Relaxed structures from a DFT study of W at the (10-11)[1-210] symmetric tilt grain boundary in hcp Ru

They can include metastable forms and reference structures, such as a clean host or a free molecule. Learned potentials proposed many of the starting structures, and made any amorphous part.

A slab (Ru139W), relaxed in r2SCAN with the first 20 atoms held:
140
Lattice="6.7603 -4.8633 0 6.7603 4.8633 0 0 0 39.89" pbc="T T F"
Ru 7.432 -4.081 17.035
Ru 3.376 0.782 17.035
Ru 6.08 0.782 17.035
Ru 8.784 0.782 17.035
Ru 11.488 0.782 17.035
Ru 6.08 -2.662 18.92
Ru 8.784 -2.662 18.92
Ru 2.024 -0.418 18.92
Ru 4.728 -0.418 18.92
Ru 7.432 -0.418 18.92
Ru 10.136 -0.418 18.92
Ru 12.84 -0.418 18.92
Ru 4.728 2.201 18.92
Ru 7.432 2.201 18.92
Ru 10.136 2.201 18.92
Ru 7.432 -4.086 20.806
Ru 3.376 0.777 20.806
Ru 6.08 0.777 20.806
Ru 8.784 0.777 20.806
Ru 11.488 0.777 20.806
Ru 2.023 -0.718 6.503
Ru 4.727 -0.718 6.503
Ru 7.431 -0.718 6.503
Ru 10.135 -0.718 6.503
Ru 6.079 4.145 6.503
Ru 4.726 -3.375 6.783
Ru 7.43 -3.375 6.783
Ru 3.374 1.488 6.783
Ru 6.078 1.488 6.783
Ru 8.782 1.488 6.783
Ru 3.374 -1.84 8.439
Ru 6.078 -1.84 8.439
Ru 8.782 -1.841 8.439
Ru 4.726 3.023 8.439
Ru 7.43 3.023 8.439
Ru 2.021 0.397 8.764
Ru 4.725 0.396 8.764
Ru 7.429 0.397 8.764
Ru 10.133 0.397 8.764
Ru 12.837 0.397 8.764
Ru 4.726 -2.985 10.515
Ru 7.43 -2.985 10.515
Ru 3.374 1.878 10.515
Ru 6.078 1.878 10.515
Ru 8.782 1.878 10.515
Ru 3.375 -0.741 10.854
Ru 6.079 -0.741 10.854
Ru 8.783 -0.741 10.854
Ru 11.487 -0.741 10.854
Ru 7.431 4.122 10.854
Ru 6.079 -4.108 12.553
Ru 2.023 0.755 12.552
Ru 4.727 0.755 12.552
Ru 7.431 0.755 12.552
Ru 10.135 0.755 12.552
Ru 4.727 -1.865 12.903
Ru 7.431 -1.865 12.903
Ru 10.135 -1.865 12.903
Ru 6.079 2.998 12.903
Ru 8.783 2.998 12.903
Ru 0.671 -0.38 14.626
Ru 3.375 -0.38 14.626
Ru 6.079 -0.38 14.626
Ru 8.783 -0.38 14.626
Ru 11.487 -0.38 14.626
Ru 6.079 -2.997 14.942
Ru 8.784 -2.997 14.942
Ru 4.727 1.867 14.941
Ru 7.432 1.867 14.941
Ru 10.136 1.867 14.942
Ru 4.727 -1.507 16.642
Ru 7.431 -1.507 16.642
Ru 10.135 -1.507 16.642
Ru 6.079 3.356 16.642
Ru 8.783 3.356 16.642
Ru 4.727 -1.509 21.198
Ru 7.432 -1.509 21.198
Ru 10.136 -1.509 21.198
Ru 6.079 3.354 21.198
Ru 8.783 3.354 21.198
Ru 6.08 -2.999 22.897
Ru 8.785 -3 22.897
Ru 4.728 1.863 22.897
Ru 7.432 1.863 22.897
Ru 10.135 1.863 22.897
Ru 0.671 -0.383 23.218
Ru 3.376 -0.383 23.218
Ru 6.08 -0.383 23.218
Ru 8.784 -0.384 23.218
Ru 11.488 -0.383 23.218
Ru 4.729 -1.871 24.939
Ru 7.43 -1.871 24.939
Ru 10.135 -1.869 24.94
Ru 6.079 2.993 24.939
Ru 8.784 2.994 24.94
Ru 6.079 -4.114 25.283
Ru 4.726 0.749 25.285
Ru 7.432 0.749 25.284
Ru 2.023 0.752 25.283
Ru 10.136 0.752 25.283
Ru 3.373 -0.741 26.994
Ru 6.079 -0.742 26.989
Ru 8.785 -0.741 26.994
Ru 11.488 -0.745 26.99
Ru 7.431 4.118 26.99
Ru 4.727 -2.989 27.337
Ru 7.432 -2.99 27.337
Ru 3.377 1.875 27.335
Ru 6.079 1.876 27.335
Ru 8.782 1.875 27.335
Ru 2.029 0.379 29.036
Ru 4.731 0.381 29.038
Ru 7.428 0.381 29.038
Ru 10.13 0.379 29.036
Ru 12.839 0.377 29.047
Ru 3.378 -1.865 29.383
Ru 6.078 -1.86 29.378
Ru 8.779 -1.864 29.383
Ru 4.725 2.997 29.384
Ru 7.432 2.997 29.384
Ru 4.735 -3.359 31.122
Ru 7.421 -3.359 31.122
Ru 3.37 1.527 31.131
Ru 6.078 1.507 31.136
Ru 8.786 1.527 31.13
Ru 2.025 -0.719 31.453
Ru 4.719 -0.733 31.454
Ru 7.437 -0.733 31.453
Ru 10.132 -0.72 31.452
Ru 6.078 4.149 31.456
Ru 3.359 -2.252 33.128
Ru 8.796 -2.251 33.127
W 6.079 -2.218 33.126
Ru 4.734 2.614 33.107
Ru 7.423 2.613 33.107
Ru 0.66 0.407 33.414
Ru 3.385 0.398 33.396
Ru 6.079 0.394 33.419
Ru 8.775 0.398 33.396
Ru 11.498 0.407 33.414
